Relaxed structures: Fm-3m NiSi2(110) on R3c LiNbO3(11-20)

2 cells of NiSi2(110) on 1 of LiNbO3(11-20), with [001] along [1-10-1]; the film is strained by +5.0% and −4.9% in the plane and +0.3% along its normal. The learned potential PET-MAD placed the film on the substrate, for up to three pairs of terminations. DFT then relaxed up to 6 Å on each side of the interface, with the rest of the substrate held and the rest of the film rigid, and the same atoms of each slab alone.

The interface (16 Li, 16 Nb, 14 Ni, 48 O and 28 Si atoms), relaxed in r2SCAN+rVV10:
122
Lattice="5.4703 0 0 0.6924 7.4553 0 0 0 46.08" pbc="T T F"
O 4.745 6.531 6.656
O 2.467 2.186 6.782
O 0.582 4.113 6.888
Li 2.831 0.301 7.397
Li 3.527 3.794 7.423
Nb 0.654 5.929 7.569
O 0.73 0.363 7.727
Nb 0.922 2.321 7.696
O 2.706 5.439 8.418
O 4.518 2.683 8.628
O 1.706 2.798 9.321
O 5.454 5.618 9.266
O 3.28 0.341 9.452
Nb 3.397 2.082 10.135
Nb 3.5 5.818 10.055
Li 5.73 3.826 10.214
Li 6.033 7.361 10.289
O 3.704 4.102 10.796
O 5.143 1.732 11.065
O 2.115 6.504 11.105
O 4.901 6.462 11.712
O 2.432 1.812 11.789
O 0.981 4.075 12.043
Li 2.739 0.002 12.706
Nb 0.548 2.104 12.706
Li 3.085 3.73 12.706
Nb 0.894 5.832 12.706
O 0.635 0.347 13.37
O 2.791 5.518 13.609
O 4.56 2.759 13.696
O 1.825 2.759 14.272
O 5.526 5.518 14.36
O 3.37 0.347 14.599
Li 0.004 0.002 15.262
Nb 3.283 2.104 15.262
Li 0.35 3.73 15.262
Nb 3.63 5.832 15.262
O 3.716 4.075 15.926
O 5.18 1.791 16.165
O 2.171 6.486 16.252
O 4.906 6.486 16.829
O 2.445 1.791 16.916
O 0.981 4.075 17.155
Li 2.739 0.002 17.819
Nb 0.548 2.104 17.819
Li 3.085 3.73 17.819
Nb 0.894 5.832 17.819
O 0.635 0.347 18.482
O 2.791 5.518 18.721
O 4.56 2.759 18.809
O 1.825 2.759 19.385
O 5.526 5.518 19.472
O 3.37 0.347 19.711
Li 0.004 0.002 20.375
Nb 3.283 2.104 20.375
Li 0.35 3.73 20.375
Nb 3.63 5.832 20.375
O 3.716 4.075 21.038
O 5.17 1.787 21.303
O 2.141 6.481 21.345
O 2.441 1.809 22.019
O 4.885 6.498 21.96
O 0.942 4.072 22.306
Li 2.756 0.137 22.939
Nb 0.91 5.856 22.885
Nb 0.523 2.103 22.989
Li 3.062 3.593 22.963
O 0.685 0.31 23.609
O 2.835 5.46 23.738
O 4.521 2.658 23.948
O 1.805 2.698 24.552
O 5.601 5.559 24.622
O 3.296 0.313 24.969
Nb 3.737 5.892 25.266
Li 0.221 0.053 25.575
Li 0.35 3.598 25.551
Nb 3.245 2.2 25.733
O 3.849 4.084 26.036
O 5.204 1.76 26.436
O 2.205 6.241 26.487
Si 2.178 2.152 28.041
Si 4.839 1.944 28.062
Ni 3.704 3.942 28.051
Si 5.179 5.778 28.091
Si 2.536 5.934 28.109
Ni 3.337 0.233 28.277
Ni 0.789 2.127 29.872
Si 2.346 3.899 29.877
Si 5.047 4.033 29.881
Ni 1.13 5.809 29.95
Si 1.927 0.178 29.976
Si 4.756 0.287 29.958
Ni 3.351 0.246 31.817
Si 4.908 2.056 31.788
Si 2.144 2.172 31.807
Ni 3.687 3.963 31.79
Si 5.23 5.762 31.824
Si 2.498 5.889 31.82
Si 1.985 0.189 33.703
Si 4.704 0.306 33.703
Ni 0.784 2.111 33.701
Si 2.331 3.917 33.703
Si 5.05 4.034 33.703
Ni 1.13 5.839 33.701
Ni 3.346 0.25 35.597
Si 4.875 2.049 35.581
Si 2.161 2.179 35.582
Ni 3.692 3.978 35.597
Si 5.221 5.777 35.581
Si 2.507 5.906 35.582
Ni 0.782 2.118 37.377
Ni 1.128 5.845 37.377
Si 1.972 0.189 37.539
Si 4.715 0.32 37.543
Si 2.318 3.917 37.539
Si 5.061 4.047 37.543
Ni 3.341 0.261 39.322
Ni 3.687 3.988 39.322
Si 4.985 2.086 39.428
Si 2.043 2.16 39.431
Si 5.331 5.814 39.428
Si 2.39 5.887 39.431

The slab of R3c LiNbO3(11-20) alone (16 Li, 16 Nb and 48 O atoms), relaxed in r2SCAN+rVV10:
80
Lattice="5.4703 0 0 0.6924 7.4553 0 0 0 33.6" pbc="T T F"
O 4.745 6.531 6.915
O 2.467 2.186 7.041
O 0.582 4.113 7.147
Li 2.831 0.301 7.657
Li 3.527 3.794 7.682
Nb 0.654 5.929 7.828
O 0.73 0.363 7.986
Nb 0.922 2.321 7.955
O 2.706 5.439 8.677
O 4.518 2.683 8.887
O 5.454 5.618 9.525
O 1.706 2.798 9.58
O 3.28 0.341 9.711
Nb 3.5 5.818 10.314
Nb 3.397 2.082 10.394
Li 5.73 3.826 10.473
Li 6.033 7.361 10.548
O 3.704 4.102 11.055
O 5.143 1.732 11.324
O 2.115 6.504 11.364
O 2.432 1.812 12.048
O 4.901 6.462 11.972
O 0.981 4.075 12.302
Li 2.739 0.002 12.965
Nb 0.548 2.104 12.965
Li 3.085 3.73 12.965
Nb 0.894 5.832 12.965
O 0.635 0.347 13.629
O 2.791 5.518 13.868
O 4.56 2.759 13.955
O 1.825 2.759 14.531
O 5.526 5.518 14.619
O 3.37 0.347 14.858
Li 0.004 0.002 15.521
Nb 3.283 2.104 15.521
Li 0.35 3.73 15.521
Nb 3.63 5.832 15.521
O 3.716 4.075 16.185
O 5.18 1.791 16.424
O 2.171 6.486 16.511
O 4.906 6.486 17.088
O 2.445 1.791 17.175
O 0.981 4.075 17.414
Li 2.739 0.002 18.078
Nb 0.548 2.104 18.078
Li 3.085 3.73 18.078
Nb 0.894 5.832 18.078
O 0.635 0.347 18.741
O 2.791 5.518 18.98
O 4.56 2.759 19.068
O 1.825 2.759 19.644
O 5.526 5.518 19.731
O 3.37 0.347 19.97
Li 0.004 0.002 20.634
Nb 3.283 2.104 20.634
Li 0.35 3.73 20.634
Nb 3.63 5.832 20.634
O 3.716 4.075 21.297
O 5.166 1.818 21.548
O 2.162 6.455 21.629
O 4.846 6.502 22.239
O 2.399 1.729 22.269
O 0.967 4.101 22.553
Li 3 3.829 23.134
Li 3.291 7.359 23.052
Nb 0.655 2.089 23.209
Nb 0.762 5.82 23.296
O 0.536 0.342 23.889
O 4.436 2.783 24.025
O 2.711 5.618 24.09
O 1.788 2.679 24.716
O 5.427 5.435 24.925
O 3.468 0.365 25.649
Nb 3.656 2.328 25.661
Nb 3.382 5.935 25.789
Li 0.807 3.796 25.948
Li 0.1 0.321 25.968
O 3.304 4.116 26.455
O 5.211 2.208 26.562
O 1.997 6.533 26.692

The strained slab of Fm-3m NiSi2(110) alone (14 Ni and 28 Si atoms), relaxed in r2SCAN+rVV10:
42
Lattice="5.4703 0 0 0.6924 7.4553 0 0 0 25.6" pbc="T T F"
Si 2.055 2.141 7.069
Si 5.006 2.072 7.07
Si 5.352 5.799 7.071
Si 2.401 5.869 7.069
Ni 3.357 0.243 7.155
Ni 3.704 3.971 7.155
Si 1.996 0.18 8.941
Si 4.72 0.301 8.94
Si 2.342 3.908 8.941
Si 5.066 4.029 8.94
Ni 0.796 2.104 9.109
Ni 1.142 5.832 9.109
Ni 3.359 0.239 10.895
Si 4.898 2.039 10.91
Si 2.166 2.166 10.909
Ni 3.705 3.966 10.895
Si 5.244 5.766 10.91
Si 2.512 5.894 10.909
Si 1.999 0.178 12.804
Si 4.718 0.294 12.803
Ni 0.798 2.099 12.802
Si 2.345 3.905 12.804
Si 5.064 4.022 12.803
Ni 1.145 5.827 12.802
Ni 3.36 0.238 14.698
Si 4.889 2.038 14.682
Si 2.175 2.167 14.683
Ni 3.707 3.966 14.698
Si 5.236 5.766 14.682
Si 2.522 5.895 14.683
Ni 0.796 2.106 16.477
Ni 1.143 5.833 16.477
Si 1.987 0.177 16.64
Si 4.729 0.308 16.643
Si 2.333 3.905 16.64
Si 5.076 4.036 16.643
Ni 3.356 0.249 18.423
Ni 3.702 3.977 18.423
Si 2.058 2.148 18.531
Si 5 2.075 18.528
Si 5.346 5.802 18.528
Si 2.404 5.876 18.531

The interface (16 Li, 16 Nb, 14 Ni, 48 O and 28 Si atoms), relaxed in r2SCAN+rVV10:
122
Lattice="5.4703 0 0 0.6924 7.4553 0 0 0 48" pbc="T T F"
O 4.634 2.167 7.353
O 4.815 6.324 8.009
O 1.183 4.056 8.238
Nb 0.298 2.277 8.646
O 0.869 0.359 8.842
Nb 0.796 5.881 8.887
Li 3.474 7.313 8.979
Li 2.99 3.81 9.098
O 2.825 5.597 9.829
O 4.559 2.819 9.959
O 1.863 2.665 10.416
O 5.57 5.579 10.582
O 3.444 0.346 10.805
Li 0.363 3.649 11.43
Nb 3.254 2.105 11.479
Nb 3.614 5.847 11.493
Li 6.062 7.437 11.641
O 3.695 4.085 12.132
O 5.201 1.8 12.39
O 2.165 6.519 12.476
O 2.447 1.79 13.14
O 4.912 6.498 13.054
O 0.981 4.075 13.383
Li 2.739 0.002 14.047
Nb 0.548 2.104 14.047
Li 3.085 3.73 14.047
Nb 0.894 5.832 14.047
O 0.635 0.347 14.71
O 2.791 5.518 14.949
O 4.56 2.759 15.037
O 1.825 2.759 15.613
O 5.526 5.518 15.7
O 3.37 0.347 15.939
Li 0.004 0.002 16.603
Nb 3.283 2.104 16.603
Li 0.35 3.73 16.603
Nb 3.63 5.832 16.603
O 3.716 4.075 17.267
O 5.18 1.791 17.506
O 2.171 6.486 17.593
O 4.906 6.486 18.169
O 2.445 1.791 18.257
O 0.981 4.075 18.496
Li 2.739 0.002 19.159
Nb 0.548 2.104 19.159
Li 3.085 3.73 19.159
Nb 0.894 5.832 19.159
O 0.635 0.347 19.823
O 4.56 2.759 20.149
O 2.791 5.518 20.062
O 1.825 2.759 20.725
O 5.526 5.518 20.813
O 3.37 0.347 21.052
Li 0.004 0.002 21.715
Nb 3.283 2.104 21.715
Li 0.35 3.73 21.715
Nb 3.63 5.832 21.715
O 3.716 4.075 22.379
O 5.149 1.814 22.669
O 2.155 6.468 22.709
O 2.406 1.728 23.323
O 4.903 6.475 23.286
O 0.904 4.082 23.603
Nb 0.6 2.122 24.291
Nb 0.945 5.831 24.267
Li 3.438 7.4 24.259
Li 3.208 3.803 24.388
O 0.647 0.353 24.912
O 2.712 5.543 25.266
O 4.725 2.694 25.574
O 1.998 2.821 25.624
O 5.465 5.529 25.948
O 3.447 0.303 26.078
Li 0.738 7.451 26.632
Li 0.676 3.827 26.66
Nb 3.224 1.986 26.844
Nb 3.755 5.875 26.942
O 3.376 4.026 27.652
O 2.038 6.608 27.695
O 1.734 2.125 28.069
Si 4.031 3.49 29.163
Si 1.418 6.929 29.21
Si 4.406 7.076 29.205
Ni 4.908 1.465 29.289
Si 1.084 3.133 29.256
Ni 5.515 5.125 29.413
Si 0.936 1.483 31.056
Ni 2.552 3.274 31.051
Si 4.081 5.096 31.116
Ni 2.882 7.039 31.059
Si 3.717 1.355 31.155
Si 1.408 5.221 31.153
Ni 5.134 1.416 33.02
Si 1.208 3.223 32.975
Si 3.904 3.335 32.965
Ni 5.45 5.146 33.028
Si 1.546 6.942 32.99
Si 4.252 7.077 32.982
Si 3.769 1.367 34.889
Si 1.018 1.483 34.888
Ni 2.568 3.288 34.887
Si 4.115 5.095 34.889
Si 1.364 5.211 34.888
Ni 2.914 7.016 34.887
Ni 5.13 1.427 36.782
Si 1.189 3.227 36.767
Si 3.945 3.356 36.768
Ni 5.476 5.155 36.782
Si 1.535 6.955 36.767
Si 4.291 7.084 36.768
Ni 2.566 3.295 38.562
Ni 2.912 7.023 38.562
Si 3.756 1.366 38.725
Si 1.029 1.497 38.728
Si 4.102 5.094 38.725
Si 1.375 5.225 38.728
Ni 5.125 1.438 40.508
Ni 5.471 5.166 40.508
Si 1.299 3.264 40.613
Si 3.827 3.337 40.616
Si 1.645 6.992 40.613
Si 4.174 7.065 40.616

The slab of R3c LiNbO3(11-20) alone (16 Li, 16 Nb and 48 O atoms), relaxed in r2SCAN+rVV10:
80
Lattice="5.4703 0 0 0.6924 7.4553 0 0 0 34.56" pbc="T T F"
O 4.634 2.167 6.747
O 4.815 6.324 7.404
O 1.183 4.056 7.633
Nb 0.298 2.277 8.041
O 0.869 0.359 8.237
Nb 0.796 5.881 8.282
Li 3.474 7.313 8.374
Li 2.99 3.81 8.493
O 2.825 5.597 9.223
O 4.559 2.819 9.354
O 1.863 2.665 9.811
O 5.57 5.579 9.976
O 3.444 0.346 10.2
Li 0.363 3.649 10.825
Nb 3.254 2.105 10.874
Nb 3.614 5.847 10.888
Li 6.062 7.437 11.036
O 3.695 4.085 11.527
O 5.201 1.8 11.785
O 2.165 6.519 11.871
O 4.912 6.498 12.449
O 2.447 1.79 12.535
O 0.981 4.075 12.778
Li 2.739 0.002 13.442
Nb 0.548 2.104 13.442
Li 3.085 3.73 13.442
Nb 0.894 5.832 13.442
O 0.635 0.347 14.105
O 2.791 5.518 14.344
O 4.56 2.759 14.432
O 1.825 2.759 15.008
O 5.526 5.518 15.095
O 3.37 0.347 15.334
Li 0.004 0.002 15.998
Nb 3.283 2.104 15.998
Li 0.35 3.73 15.998
Nb 3.63 5.832 15.998
O 3.716 4.075 16.661
O 5.18 1.791 16.901
O 2.171 6.486 16.988
O 4.906 6.486 17.564
O 2.445 1.791 17.651
O 0.981 4.075 17.89
Li 2.739 0.002 18.554
Nb 0.548 2.104 18.554
Li 3.085 3.73 18.554
Nb 0.894 5.832 18.554
O 0.635 0.347 19.218
O 4.56 2.759 19.544
O 2.791 5.518 19.457
O 1.825 2.759 20.12
O 5.526 5.518 20.208
O 3.37 0.347 20.447
Li 0.004 0.002 21.11
Nb 3.283 2.104 21.11
Li 0.35 3.73 21.11
Nb 3.63 5.832 21.11
O 3.716 4.075 21.774
O 5.178 1.792 22.018
O 2.172 6.489 22.105
O 4.894 6.512 22.687
O 2.458 1.793 22.76
O 0.957 4.086 23.028
Li 3.338 7.439 23.529
Nb 0.517 2.104 23.686
Li 3.101 3.66 23.729
Nb 0.879 5.846 23.675
O 0.707 0.343 24.357
O 2.829 5.577 24.584
O 4.586 2.654 24.738
O 1.818 2.82 25.194
O 5.555 5.595 25.338
Li 5.721 3.807 26.087
Li 0.739 7.318 26.203
O 3.594 0.36 26.323
Nb 3.529 5.887 26.28
Nb 3.021 2.282 26.517
O 3.911 4.052 26.914
O 2.075 6.318 27.154
O 1.877 2.165 27.797
